Relaxed structures from a DFT study of an adlayer of EtCp on Ru(0001)

They can include metastable forms and reference structures, such as a clean host or a free molecule. Learned potentials proposed many of the starting structures, and made any amorphous part.

A slab (C7H9Ru64), relaxed in rev-vdW-DF2 with the first 32 atoms held:
80
Lattice="10.8425 0 0 -5.4212 9.3898 0 0 0 27.5" pbc="T T F"
Ru 0 1.565 6
Ru 2.711 1.565 6
Ru 5.421 1.565 6
Ru 8.132 1.565 6
Ru -1.355 3.912 6
Ru 1.355 3.912 6
Ru 4.066 3.912 6
Ru 6.777 3.912 6
Ru -2.711 6.26 6
Ru 0 6.26 6
Ru 2.711 6.26 6
Ru 5.421 6.26 6
Ru -4.066 8.607 6
Ru -1.355 8.607 6
Ru 1.355 8.607 6
Ru 4.066 8.607 6
Ru 1.355 0.783 8.138
Ru 4.066 0.783 8.138
Ru 6.777 0.783 8.138
Ru 9.487 0.783 8.138
Ru 0 3.13 8.138
Ru 2.711 3.13 8.138
Ru 5.421 3.13 8.138
Ru 8.132 3.13 8.138
Ru -1.355 5.477 8.138
Ru 1.355 5.477 8.138
Ru 4.066 5.477 8.138
Ru 6.777 5.477 8.138
Ru -2.711 7.825 8.138
Ru 0 7.825 8.138
Ru 2.711 7.825 8.138
Ru 5.421 7.825 8.138
Ru -1.345 8.607 10.247
Ru 0.005 1.563 10.279
Ru 2.714 1.566 10.256
Ru 5.422 1.561 10.269
Ru 8.141 1.562 10.279
Ru -1.347 3.906 10.28
Ru 1.366 3.91 10.277
Ru 4.073 3.906 10.262
Ru 6.78 3.909 10.28
Ru -2.702 6.253 10.266
Ru 0.007 6.25 10.257
Ru 2.715 6.258 10.265
Ru 5.428 6.256 10.262
Ru -4.059 8.605 10.265
Ru 1.358 8.6 10.269
Ru 4.072 8.6 10.281
Ru 1.335 0.812 12.331
Ru 6.809 0.799 12.318
Ru 9.497 0.775 12.334
Ru 0.011 3.131 12.336
Ru 5.427 3.143 12.33
Ru 8.135 3.133 12.333
Ru 2.713 3.158 12.327
Ru -1.339 5.433 12.333
Ru 1.384 5.46 12.326
Ru 4.068 5.476 12.335
Ru 6.762 5.45 12.327
Ru -2.727 7.808 12.336
Ru 2.728 7.816 12.328
Ru 5.396 7.82 12.327
Ru 4.077 0.786 12.394
Ru 0.015 7.829 12.391
C -1.21 7.347 14.447
C 4.463 0.294 14.519
C -2.561 7.92 14.468
C -0.225 8.398 14.514
C -2.364 9.376 14.454
H 2.274 0.679 14.784
H -1.014 6.319 14.772
H 4.856 1.194 14.996
H 7.079 6.214 14.974
H 6.2 7.748 14.973
H 0.747 8.273 14.994
C -3.679 7.281 15.259
C -3.471 7.401 16.775
H -2.535 6.912 17.084
H -3.42 8.456 17.084
H 6.543 6.926 17.319

A slab (C7H9Ru64), relaxed in rev-vdW-DF2 with the first 32 atoms held:
80
Lattice="10.8425 0 0 -5.4212 9.3898 0 0 0 27.5" pbc="T T F"
Ru 0 1.565 6
Ru 2.711 1.565 6
Ru 5.421 1.565 6
Ru 8.132 1.565 6
Ru -1.355 3.912 6
Ru 1.355 3.912 6
Ru 4.066 3.912 6
Ru 6.777 3.912 6
Ru -2.711 6.26 6
Ru 0 6.26 6
Ru 2.711 6.26 6
Ru 5.421 6.26 6
Ru -4.066 8.607 6
Ru -1.355 8.607 6
Ru 1.355 8.607 6
Ru 4.066 8.607 6
Ru 1.355 0.783 8.138
Ru 4.066 0.783 8.138
Ru 6.777 0.783 8.138
Ru 9.487 0.783 8.138
Ru 0 3.13 8.138
Ru 2.711 3.13 8.138
Ru 5.421 3.13 8.138
Ru 8.132 3.13 8.138
Ru -1.355 5.477 8.138
Ru 1.355 5.477 8.138
Ru 4.066 5.477 8.138
Ru 6.777 5.477 8.138
Ru -2.711 7.825 8.138
Ru 0 7.825 8.138
Ru 2.711 7.825 8.138
Ru 5.421 7.825 8.138
Ru -0.002 1.559 10.27
Ru 2.72 1.56 10.28
Ru 5.421 1.565 10.278
Ru 8.14 1.567 10.265
Ru -1.351 3.906 10.265
Ru 1.357 3.909 10.276
Ru 4.075 3.906 10.28
Ru 6.786 3.909 10.273
Ru -2.71 6.259 10.262
Ru 0.007 6.259 10.264
Ru 2.716 6.257 10.265
Ru 5.43 6.254 10.257
Ru -4.062 8.6 10.261
Ru -1.348 8.601 10.274
Ru 1.358 8.601 10.267
Ru 4.075 8.604 10.253
Ru 1.391 0.792 12.315
Ru 4.055 0.775 12.331
Ru 0.01 3.149 12.328
Ru 2.713 3.13 12.331
Ru 5.417 3.146 12.329
Ru 8.138 3.174 12.327
Ru 4.083 5.439 12.321
Ru -1.353 5.481 12.334
Ru 1.341 5.457 12.326
Ru 6.799 5.462 12.326
Ru -2.69 7.817 12.327
Ru -0.036 7.801 12.325
Ru 2.7 7.805 12.338
Ru 6.751 0.803 12.351
Ru 9.508 0.795 12.376
Ru 5.426 7.826 12.41
H 6.441 0.928 14.251
C 9.833 0.405 14.536
C 4.421 7.442 14.489
C 3.022 7.894 14.476
C 5.275 8.595 14.525
C 3.042 9.352 14.542
H 4.715 6.454 14.847
H 8.158 2.76 14.906
C 7.287 0.761 15.018
H -0.688 1.344 14.986
H 2.233 7.319 14.967
H -4.564 8.595 14.951
C 7.609 2.12 15.622
H 6.727 0.133 15.736
H 6.686 2.652 15.89
H 8.231 2.011 16.524

A slab (C7H9Ru64), relaxed in rev-vdW-DF2 with the first 32 atoms held:
80
Lattice="10.8425 0 0 -5.4212 9.3898 0 0 0 27.5" pbc="T T F"
Ru 0 1.565 6
Ru 2.711 1.565 6
Ru 5.421 1.565 6
Ru 8.132 1.565 6
Ru -1.355 3.912 6
Ru 1.355 3.912 6
Ru 4.066 3.912 6
Ru 6.777 3.912 6
Ru -2.711 6.26 6
Ru 0 6.26 6
Ru 2.711 6.26 6
Ru 5.421 6.26 6
Ru -4.066 8.607 6
Ru -1.355 8.607 6
Ru 1.355 8.607 6
Ru 4.066 8.607 6
Ru 1.355 0.783 8.138
Ru 4.066 0.783 8.138
Ru 6.777 0.783 8.138
Ru 9.487 0.783 8.138
Ru 0 3.13 8.138
Ru 2.711 3.13 8.138
Ru 5.421 3.13 8.138
Ru 8.132 3.13 8.138
Ru -1.355 5.477 8.138
Ru 1.355 5.477 8.138
Ru 4.066 5.477 8.138
Ru 6.777 5.477 8.138
Ru -2.711 7.825 8.138
Ru 0 7.825 8.138
Ru 2.711 7.825 8.138
Ru 5.421 7.825 8.138
Ru 1.365 8.608 10.247
Ru 0.009 1.562 10.279
Ru 2.716 1.563 10.28
Ru 5.426 1.566 10.256
Ru 8.133 1.561 10.268
Ru -1.353 3.909 10.279
Ru 1.363 3.905 10.28
Ru 4.076 3.91 10.277
Ru 6.784 3.905 10.263
Ru 2.717 6.249 10.258
Ru -2.703 6.256 10.262
Ru 0.009 6.251 10.265
Ru 5.426 6.257 10.264
Ru -4.059 8.6 10.281
Ru -1.347 8.604 10.265
Ru 4.069 8.6 10.27
Ru 1.364 0.776 12.333
Ru 4.048 0.813 12.328
Ru 9.518 0.801 12.318
Ru 0.003 3.133 12.334
Ru 2.72 3.132 12.336
Ru 8.137 3.143 12.33
Ru 5.424 3.156 12.327
Ru -1.373 5.449 12.326
Ru 1.368 5.432 12.336
Ru 4.095 5.459 12.326
Ru 6.778 5.477 12.335
Ru -2.734 7.822 12.327
Ru -0.016 7.809 12.338
Ru 5.439 7.817 12.328
Ru 6.784 0.783 12.406
Ru 2.729 7.83 12.378
C 1.435 7.333 14.428
C 5.821 0.035 14.476
C 7.24 0.26 14.529
C 0.122 7.979 14.47
C 2.483 8.327 14.502
H 1.577 6.291 14.739
H 5.083 0.765 14.824
H 7.693 1.137 14.992
H -1.13 6.318 15
H -1.972 7.872 14.951
H 3.44 8.141 14.992
C -1.023 7.388 15.261
C -0.832 7.542 16.776
H 0.093 7.047 17.109
H -0.771 8.602 17.06
H -1.675 7.091 17.32

A slab (C7H9Ru64), relaxed in rev-vdW-DF2 with the first 32 atoms held:
80
Lattice="10.8425 0 0 -5.4212 9.3898 0 0 0 27.5" pbc="T T F"
Ru 0 1.565 6
Ru 2.711 1.565 6
Ru 5.421 1.565 6
Ru 8.132 1.565 6
Ru -1.355 3.912 6
Ru 1.355 3.912 6
Ru 4.066 3.912 6
Ru 6.777 3.912 6
Ru -2.711 6.26 6
Ru 0 6.26 6
Ru 2.711 6.26 6
Ru 5.421 6.26 6
Ru -4.066 8.607 6
Ru -1.355 8.607 6
Ru 1.355 8.607 6
Ru 4.066 8.607 6
Ru 1.355 0.783 8.138
Ru 4.066 0.783 8.138
Ru 6.777 0.783 8.138
Ru 9.487 0.783 8.138
Ru 0 3.13 8.138
Ru 2.711 3.13 8.138
Ru 5.421 3.13 8.138
Ru 8.132 3.13 8.138
Ru -1.355 5.477 8.138
Ru 1.355 5.477 8.138
Ru 4.066 5.477 8.138
Ru 6.777 5.477 8.138
Ru -2.711 7.825 8.138
Ru 0 7.825 8.138
Ru 2.711 7.825 8.138
Ru 5.421 7.825 8.138
Ru 1.358 8.604 10.248
Ru 0.005 1.561 10.272
Ru 2.716 1.559 10.274
Ru 5.425 1.563 10.269
Ru 8.14 1.56 10.266
Ru -1.35 3.908 10.272
Ru 1.356 3.912 10.276
Ru 4.078 3.914 10.276
Ru 6.784 3.911 10.273
Ru -2.705 6.259 10.262
Ru 0.007 6.259 10.27
Ru 2.717 6.251 10.261
Ru 5.428 6.257 10.273
Ru -4.056 8.607 10.265
Ru -1.35 8.604 10.27
Ru 4.073 8.604 10.254
Ru 1.393 0.8 12.321
Ru 4.036 0.789 12.323
Ru 0.02 3.148 12.328
Ru 2.715 3.135 12.33
Ru 5.405 3.153 12.325
Ru 8.137 3.16 12.322
Ru -1.356 5.486 12.333
Ru 1.349 5.46 12.326
Ru 4.072 5.453 12.326
Ru 6.783 5.474 12.33
Ru -2.695 7.826 12.327
Ru -0.026 7.807 12.326
Ru 2.703 7.822 12.341
Ru 5.457 7.807 12.339
Ru 6.766 0.801 12.403
Ru 9.491 0.799 12.402
H 5.607 7.764 14.381
C 7.405 1.145 14.522
C 8.882 1.087 14.544
C 2.646 8.263 14.46
C 3.854 9.097 14.529
C 1.5 9.184 14.479
H 0.51 8.882 14.83
H 6.844 1.977 14.947
H 0.492 0.002 15.041
H 9.498 1.875 14.979
H 2.595 7.304 14.982
C 5.168 8.581 15.04
H 4.419 7.045 16.41
C 5.063 7.936 16.429
H 6.057 7.63 16.781
H 4.641 8.652 17.15

A slab (C7H9Ru64), relaxed in rev-vdW-DF2 with the first 32 atoms held:
80
Lattice="10.8425 0 0 -5.4212 9.3898 0 0 0 27.5" pbc="T T F"
Ru 0 1.565 6
Ru 2.711 1.565 6
Ru 5.421 1.565 6
Ru 8.132 1.565 6
Ru -1.355 3.912 6
Ru 1.355 3.912 6
Ru 4.066 3.912 6
Ru 6.777 3.912 6
Ru -2.711 6.26 6
Ru 0 6.26 6
Ru 2.711 6.26 6
Ru 5.421 6.26 6
Ru -4.066 8.607 6
Ru -1.355 8.607 6
Ru 1.355 8.607 6
Ru 4.066 8.607 6
Ru 1.355 0.783 8.138
Ru 4.066 0.783 8.138
Ru 6.777 0.783 8.138
Ru 9.487 0.783 8.138
Ru 0 3.13 8.138
Ru 2.711 3.13 8.138
Ru 5.421 3.13 8.138
Ru 8.132 3.13 8.138
Ru -1.355 5.477 8.138
Ru 1.355 5.477 8.138
Ru 4.066 5.477 8.138
Ru 6.777 5.477 8.138
Ru -2.711 7.825 8.138
Ru 0 7.825 8.138
Ru 2.711 7.825 8.138
Ru 5.421 7.825 8.138
Ru -0.002 1.559 10.27
Ru 2.72 1.561 10.28
Ru 5.422 1.565 10.279
Ru 8.141 1.567 10.264
Ru -1.35 3.906 10.265
Ru 1.357 3.909 10.275
Ru 4.075 3.906 10.28
Ru 6.786 3.909 10.274
Ru -2.709 6.259 10.261
Ru 0.007 6.259 10.264
Ru 2.716 6.257 10.264
Ru 5.43 6.253 10.257
Ru -4.062 8.6 10.261
Ru -1.348 8.601 10.274
Ru 1.359 8.602 10.268
Ru 4.075 8.605 10.253
Ru 1.391 0.793 12.315
Ru 4.056 0.775 12.331
Ru 6.752 0.805 12.349
Ru 0.011 3.148 12.328
Ru 2.713 3.131 12.331
Ru 5.417 3.146 12.329
Ru 8.139 3.173 12.327
Ru 4.084 5.438 12.322
Ru -1.352 5.483 12.334
Ru 1.341 5.457 12.326
Ru 6.8 5.462 12.325
Ru -2.69 7.817 12.327
Ru -0.035 7.803 12.325
Ru 2.7 7.807 12.337
Ru 9.509 0.792 12.381
Ru 5.428 7.826 12.406
H 6.473 0.949 14.268
C 9.864 0.387 14.541
C 4.399 7.426 14.482
C 3.011 7.908 14.473
C 5.28 8.558 14.525
C 3.064 9.365 14.546
H 4.671 6.427 14.831
H 8.22 2.781 14.864
C 7.326 0.795 15.028
H -0.635 1.32 14.989
H 2.211 7.349 14.965
H -4.561 8.532 14.955
C 7.671 2.162 15.599
H 6.774 0.188 15.77
H 6.758 2.711 15.868
H 8.303 2.065 16.495

A slab (C14H18Ru64), relaxed in rev-vdW-DF2 with the first 32 atoms held:
96
Lattice="10.8425 0 0 -5.4212 9.3898 0 0 0 27.5" pbc="T T F"
Ru 0 1.565 6
Ru 2.711 1.565 6
Ru 5.421 1.565 6
Ru 8.132 1.565 6
Ru -1.355 3.912 6
Ru 1.355 3.912 6
Ru 4.066 3.912 6
Ru 6.777 3.912 6
Ru -2.711 6.26 6
Ru 0 6.26 6
Ru 2.711 6.26 6
Ru 5.421 6.26 6
Ru -4.066 8.607 6
Ru -1.355 8.607 6
Ru 1.355 8.607 6
Ru 4.066 8.607 6
Ru 1.355 0.783 8.138
Ru 4.066 0.783 8.138
Ru 6.777 0.783 8.138
Ru 9.487 0.783 8.138
Ru 0 3.13 8.138
Ru 2.711 3.13 8.138
Ru 5.421 3.13 8.138
Ru 8.132 3.13 8.138
Ru -1.355 5.477 8.138
Ru 1.355 5.477 8.138
Ru 4.066 5.477 8.138
Ru 6.777 5.477 8.138
Ru -2.711 7.825 8.138
Ru 0 7.825 8.138
Ru 2.711 7.825 8.138
Ru 5.421 7.825 8.138
Ru 0.007 1.57 10.282
Ru 2.715 1.558 10.266
Ru 5.418 1.568 10.282
Ru 8.138 1.564 10.278
Ru -1.35 3.91 10.265
Ru 1.348 3.917 10.269
Ru 4.082 3.916 10.268
Ru 6.781 3.914 10.272
Ru -2.707 6.256 10.255
Ru 0.011 6.261 10.258
Ru 2.713 6.253 10.274
Ru 5.422 6.261 10.256
Ru -4.062 8.607 10.259
Ru -1.353 8.605 10.267
Ru 1.366 8.604 10.269
Ru 4.074 8.602 10.255
Ru 1.374 0.81 12.321
Ru 4.044 0.816 12.318
Ru 0.035 3.143 12.321
Ru 2.71 3.131 12.328
Ru 5.386 3.141 12.321
Ru 8.137 3.129 12.308
Ru 1.37 5.444 12.319
Ru 4.052 5.452 12.322
Ru 0.011 7.816 12.308
Ru 5.417 7.812 12.307
Ru 6.743 0.799 12.415
Ru 9.501 0.788 12.39
Ru -1.339 5.481 12.421
Ru 6.769 5.48 12.406
Ru -2.708 7.845 12.355
Ru 2.714 7.818 12.367
C 3.747 9.013 14.449
C 8.898 1.044 14.483
C 7.427 1.199 14.49
C -2.004 5.161 14.518
C 7.363 5.258 14.52
C -1.478 6.504 14.455
C -3.812 6.661 14.47
C -2.592 7.484 14.484
C 2.497 8.242 14.492
C 1.422 9.268 14.462
H 1.279 0.484 14.712
H 4.026 5.846 14.785
H 6.072 7.036 14.826
H 4.691 8.6 14.801
H 6.926 2.057 14.941
H -0.501 6.763 14.87
H 0.439 9.061 14.89
H 9.569 1.749 14.979
H -1.468 4.332 14.984
H 6.721 4.52 15.003
H 1.553 6.37 15
H -1.665 9.361 14.984
C 2.319 7.047 15.424
C -2.441 8.69 15.403
C 1.724 0.118 15.662
C 3.57 6.231 15.721
H -4.465 8.926 16.197
H 1.956 1.007 16.266
H 3.323 5.356 16.339
H 4.329 6.821 16.259
H 1.906 7.423 16.382
H -2.047 8.332 16.377

A slab (C14H18Ru64), relaxed in rev-vdW-DF2 with the first 32 atoms held:
96
Lattice="10.8425 0 0 -5.4212 9.3898 0 0 0 27.5" pbc="T T F"
Ru 0 1.565 6
Ru 2.711 1.565 6
Ru 5.421 1.565 6
Ru 8.132 1.565 6
Ru -1.355 3.912 6
Ru 1.355 3.912 6
Ru 4.066 3.912 6
Ru 6.777 3.912 6
Ru -2.711 6.26 6
Ru 0 6.26 6
Ru 2.711 6.26 6
Ru 5.421 6.26 6
Ru -4.066 8.607 6
Ru -1.355 8.607 6
Ru 1.355 8.607 6
Ru 4.066 8.607 6
Ru 1.355 0.783 8.138
Ru 4.066 0.783 8.138
Ru 6.777 0.783 8.138
Ru 9.487 0.783 8.138
Ru 0 3.13 8.138
Ru 2.711 3.13 8.138
Ru 5.421 3.13 8.138
Ru 8.132 3.13 8.138
Ru -1.355 5.477 8.138
Ru 1.355 5.477 8.138
Ru 4.066 5.477 8.138
Ru 6.777 5.477 8.138
Ru -2.711 7.825 8.138
Ru 0 7.825 8.138
Ru 2.711 7.825 8.138
Ru 5.421 7.825 8.138
Ru 0.012 1.568 10.282
Ru 2.719 1.557 10.264
Ru 5.421 1.568 10.283
Ru 8.138 1.565 10.28
Ru -1.349 3.914 10.268
Ru 1.351 3.916 10.268
Ru 4.085 3.917 10.268
Ru 6.783 3.912 10.269
Ru -2.706 6.255 10.255
Ru 0.012 6.262 10.259
Ru 2.717 6.25 10.268
Ru 5.422 6.261 10.258
Ru -4.06 8.607 10.26
Ru -1.347 8.608 10.261
Ru 1.364 8.605 10.264
Ru 4.071 8.605 10.263
Ru 1.38 0.813 12.318
Ru 4.046 0.813 12.318
Ru 0.041 3.144 12.32
Ru 2.713 3.13 12.329
Ru 5.387 3.141 12.322
Ru 8.137 3.128 12.309
Ru 1.376 5.45 12.319
Ru 4.053 5.454 12.32
Ru -2.708 7.842 12.344
Ru 0.014 7.815 12.313
Ru 5.416 7.811 12.311
Ru 6.754 0.799 12.411
Ru 9.52 0.8 12.411
Ru -1.341 5.482 12.414
Ru 6.765 5.481 12.421
Ru 2.715 7.822 12.354
C 7.4 1.202 14.494
C 8.881 1.197 14.496
C -1.961 5.202 14.524
C 7.402 5.188 14.53
C -1.543 6.581 14.458
C 6.955 6.556 14.469
C -2.724 7.472 14.465
C 2.712 8.308 14.472
C 1.542 9.217 14.461
C 3.888 9.211 14.462
H -0.574 6.913 14.841
H 5.983 6.869 14.86
H 0.574 8.905 14.863
H 4.855 8.891 14.86
H 6.812 1.997 14.956
H 9.473 1.99 14.957
H -1.361 4.423 14.997
H 6.822 4.393 15
H -3.608 9.329 15.101
H -1.855 9.333 15.11
H 1.831 6.471 15.171
H 3.584 6.466 15.168
C 2.71 7.103 15.396
C -2.731 8.702 15.351
C -2.738 8.357 16.847
C 2.713 7.496 16.88
H -3.627 7.763 17.113
H -1.85 7.766 17.122
H 1.827 8.098 17.134
H 3.604 8.093 17.13
H 2.712 6.602 17.522
H -2.743 9.27 17.461

A slab (C14H18Ru64), relaxed in rev-vdW-DF2 with the first 32 atoms held:
96
Lattice="10.8425 0 0 -5.4212 9.3898 0 0 0 27.5" pbc="T T F"
Ru 0 1.565 6
Ru 2.711 1.565 6
Ru 5.421 1.565 6
Ru 8.132 1.565 6
Ru -1.355 3.912 6
Ru 1.355 3.912 6
Ru 4.066 3.912 6
Ru 6.777 3.912 6
Ru -2.711 6.26 6
Ru 0 6.26 6
Ru 2.711 6.26 6
Ru 5.421 6.26 6
Ru -4.066 8.607 6
Ru -1.355 8.607 6
Ru 1.355 8.607 6
Ru 4.066 8.607 6
Ru 1.355 0.783 8.138
Ru 4.066 0.783 8.138
Ru 6.777 0.783 8.138
Ru 9.487 0.783 8.138
Ru 0 3.13 8.138
Ru 2.711 3.13 8.138
Ru 5.421 3.13 8.138
Ru 8.132 3.13 8.138
Ru -1.355 5.477 8.138
Ru 1.355 5.477 8.138
Ru 4.066 5.477 8.138
Ru 6.777 5.477 8.138
Ru -2.711 7.825 8.138
Ru 0 7.825 8.138
Ru 2.711 7.825 8.138
Ru 5.421 7.825 8.138
Ru 0.009 1.568 10.281
Ru 2.715 1.557 10.264
Ru 5.419 1.568 10.282
Ru 8.139 1.563 10.278
Ru -1.353 3.915 10.271
Ru 1.35 3.919 10.27
Ru 4.081 3.917 10.268
Ru 6.779 3.908 10.263
Ru -2.709 6.254 10.253
Ru 0.011 6.263 10.259
Ru 2.714 6.254 10.278
Ru 5.422 6.257 10.255
Ru -4.057 8.605 10.261
Ru -1.346 8.609 10.26
Ru 1.368 8.605 10.275
Ru 4.075 8.6 10.255
Ru 1.369 0.808 12.318
Ru 4.041 0.816 12.316
Ru 0.032 3.139 12.321
Ru 2.704 3.127 12.329
Ru 5.383 3.14 12.32
Ru 8.126 3.129 12.309
Ru 1.369 5.444 12.321
Ru 4.053 5.448 12.323
Ru -2.718 7.84 12.344
Ru 0.01 7.822 12.312
Ru 5.422 7.81 12.305
Ru 6.739 0.796 12.423
Ru 9.5 0.784 12.378
Ru -1.345 5.475 12.398
Ru 6.762 5.48 12.429
Ru 2.71 7.817 12.382
C -1.576 6.665 14.432
C 8.924 0.966 14.475
C 7.463 1.19 14.492
C 7.469 5.154 14.531
C -1.899 5.258 14.51
C 6.932 6.488 14.479
C -2.806 7.476 14.462
C 2.417 8.214 14.509
C 3.701 8.918 14.451
C 1.391 9.293 14.48
H 3.876 5.774 14.819
H -0.626 7.066 14.796
H 4.633 8.463 14.793
H 7.009 2.074 14.94
H 5.954 6.733 14.895
H 0.401 9.144 14.919
H 9.626 1.632 14.981
H 6.942 4.321 14.999
H -1.249 4.527 14.996
H 1.416 6.353 14.952
H -3.788 9.283 15.097
H -2.036 9.377 15.112
C -2.88 8.703 15.349
C 2.18 7.01 15.413
C 3.405 6.167 15.743
H 4.159 6.741 16.304
H 3.121 5.295 16.35
H 1.738 7.38 16.36
C -2.873 8.353 16.844
H -3.735 7.721 17.109
H -1.96 7.8 17.116
H -2.916 9.263 17.461

A slab (C14H18Ru64), relaxed in rev-vdW-DF2 with the first 32 atoms held:
96
Lattice="10.8425 0 0 -5.4212 9.3898 0 0 0 27.5" pbc="T T F"
Ru 0 1.565 6
Ru 2.711 1.565 6
Ru 5.421 1.565 6
Ru 8.132 1.565 6
Ru -1.355 3.912 6
Ru 1.355 3.912 6
Ru 4.066 3.912 6
Ru 6.777 3.912 6
Ru -2.711 6.26 6
Ru 0 6.26 6
Ru 2.711 6.26 6
Ru 5.421 6.26 6
Ru -4.066 8.607 6
Ru -1.355 8.607 6
Ru 1.355 8.607 6
Ru 4.066 8.607 6
Ru 1.355 0.783 8.138
Ru 4.066 0.783 8.138
Ru 6.777 0.783 8.138
Ru 9.487 0.783 8.138
Ru 0 3.13 8.138
Ru 2.711 3.13 8.138
Ru 5.421 3.13 8.138
Ru 8.132 3.13 8.138
Ru -1.355 5.477 8.138
Ru 1.355 5.477 8.138
Ru 4.066 5.477 8.138
Ru 6.777 5.477 8.138
Ru -2.711 7.825 8.138
Ru 0 7.825 8.138
Ru 2.711 7.825 8.138
Ru 5.421 7.825 8.138
Ru 0.012 1.568 10.282
Ru 2.718 1.557 10.264
Ru 5.421 1.568 10.283
Ru 8.138 1.565 10.28
Ru -1.349 3.914 10.268
Ru 1.351 3.916 10.268
Ru 4.085 3.917 10.268
Ru 6.783 3.912 10.269
Ru 2.716 6.25 10.268
Ru -2.707 6.255 10.255
Ru 0.012 6.262 10.259
Ru 5.422 6.261 10.258
Ru -4.06 8.608 10.26
Ru -1.347 8.608 10.261
Ru 1.364 8.605 10.264
Ru 4.071 8.605 10.263
Ru 1.379 0.813 12.318
Ru 4.046 0.813 12.318
Ru 0.041 3.144 12.32
Ru 2.713 3.13 12.329
Ru 5.387 3.141 12.322
Ru 8.137 3.128 12.309
Ru 1.376 5.449 12.319
Ru 4.053 5.454 12.32
Ru -2.708 7.842 12.344
Ru 0.014 7.815 12.313
Ru 5.416 7.811 12.311
Ru 6.754 0.799 12.411
Ru 9.52 0.8 12.411
Ru -1.341 5.482 12.414
Ru 6.765 5.482 12.421
Ru 2.715 7.822 12.353
C 7.399 1.201 14.494
C 8.88 1.194 14.496
C -1.962 5.201 14.524
C 7.401 5.191 14.53
C -1.541 6.579 14.458
C 6.957 6.561 14.469
C -2.72 7.473 14.465
C 2.708 8.307 14.472
C 1.539 9.217 14.461
C 3.884 9.207 14.462
H -0.571 6.909 14.841
H 5.986 6.875 14.859
H 0.571 8.906 14.862
H 4.851 8.886 14.859
H 6.812 1.997 14.956
H 9.473 1.986 14.958
H -1.365 4.42 14.997
H 6.818 4.398 15
H -3.602 9.33 15.102
H -1.848 9.335 15.103
H 1.824 6.469 15.166
H 3.578 6.463 15.167
C -2.723 8.704 15.35
C 2.703 7.1 15.394
C -2.723 8.361 16.846
C 2.703 7.49 16.879
H -3.609 7.767 17.117
H -1.832 7.772 17.117
H 1.816 8.093 17.131
H 3.593 8.087 17.132
H 2.699 6.596 17.52
H -2.725 9.275 17.458

A slab (C21H27Ru64), relaxed in rev-vdW-DF2 with the first 32 atoms held:
112
Lattice="10.8425 0 0 -5.4212 9.3898 0 0 0 27.5" pbc="T T F"
Ru 0 1.565 6
Ru 2.711 1.565 6
Ru 5.421 1.565 6
Ru 8.132 1.565 6
Ru -1.355 3.912 6
Ru 1.355 3.912 6
Ru 4.066 3.912 6
Ru 6.777 3.912 6
Ru -2.711 6.26 6
Ru 0 6.26 6
Ru 2.711 6.26 6
Ru 5.421 6.26 6
Ru -4.066 8.607 6
Ru -1.355 8.607 6
Ru 1.355 8.607 6
Ru 4.066 8.607 6
Ru 1.355 0.783 8.138
Ru 4.066 0.783 8.138
Ru 6.777 0.783 8.138
Ru 9.487 0.783 8.138
Ru 0 3.13 8.138
Ru 2.711 3.13 8.138
Ru 5.421 3.13 8.138
Ru 8.132 3.13 8.138
Ru -1.355 5.477 8.138
Ru 1.355 5.477 8.138
Ru 4.066 5.477 8.138
Ru 6.777 5.477 8.138
Ru -2.711 7.825 8.138
Ru 0 7.825 8.138
Ru 2.711 7.825 8.138
Ru 5.421 7.825 8.138
Ru -4.045 8.608 10.236
Ru 4.068 8.602 10.248
Ru 0.001 1.565 10.279
Ru 2.712 1.573 10.272
Ru 5.43 1.573 10.254
Ru 8.131 1.563 10.28
Ru -1.359 3.906 10.254
Ru 1.35 3.915 10.28
Ru 4.069 3.917 10.268
Ru 6.773 3.909 10.271
Ru 5.431 6.244 10.258
Ru -2.709 6.255 10.277
Ru -0.004 6.252 10.27
Ru 2.723 6.265 10.276
Ru -1.351 8.597 10.269
Ru 1.366 8.598 10.259
Ru 1.327 0.776 12.349
Ru 4.048 0.767 12.313
Ru 8.122 3.148 12.305
Ru 2.716 3.153 12.313
Ru 4.096 5.478 12.3
Ru 6.783 5.46 12.31
Ru -2.718 7.811 12.307
Ru 0.008 7.816 12.306
Ru 2.729 7.854 12.303
Ru 6.758 0.804 12.386
Ru 9.467 0.767 12.397
Ru 0.027 3.167 12.374
Ru -1.363 5.503 12.418
Ru 1.412 5.536 12.413
Ru 5.434 7.785 12.36
Ru 5.42 3.15 12.472
C 5.594 0.317 14.407
C 0.724 0.592 14.443
C 4.256 0.91 14.424
C 0.427 3.711 14.443
C -0.892 4.344 14.409
C -4.579 8.531 14.422
C 3.979 9.018 14.422
C 10.11 0.882 14.481
C 6.583 1.368 14.488
C 4.458 2.361 14.485
C 1.415 4.798 14.482
C -0.753 5.799 14.493
C 0.717 6.056 14.467
C 4.955 7.917 14.458
C 5.869 2.663 14.602
H 3.91 6.049 14.719
H -1.774 3.842 14.814
H -3.686 8.009 14.771
H 0.357 8.693 14.763
H 2.973 8.885 14.831
H 3.696 3.029 14.898
H 2.394 4.673 14.945
H 1.156 6.946 14.926
H 3.431 0.431 14.956
H 1.441 1.177 15.026
H 7.533 1.226 14.999
H 9.693 1.76 14.973
H 0.593 2.829 15.056
H 7.091 4.389 15.104
H 5.618 6.056 15.153
C 4.7 6.651 15.22
H -1.611 7.648 15.191
H -2.676 6.243 15.313
C -1.633 6.576 15.448
C 6.358 3.713 15.577
H 5.495 4.334 15.845
H 7.893 2.598 16.696
C 4.317 6.885 16.687
H 3.361 7.425 16.774
C 6.946 3.131 16.87
C -1.216 6.391 16.915
H -0.192 6.756 17.089
H -1.246 5.329 17.201
H 4.208 5.929 17.224
H 5.088 7.481 17.202
H 6.247 2.42 17.339
H 7.15 3.937 17.592
H -1.891 6.945 17.586
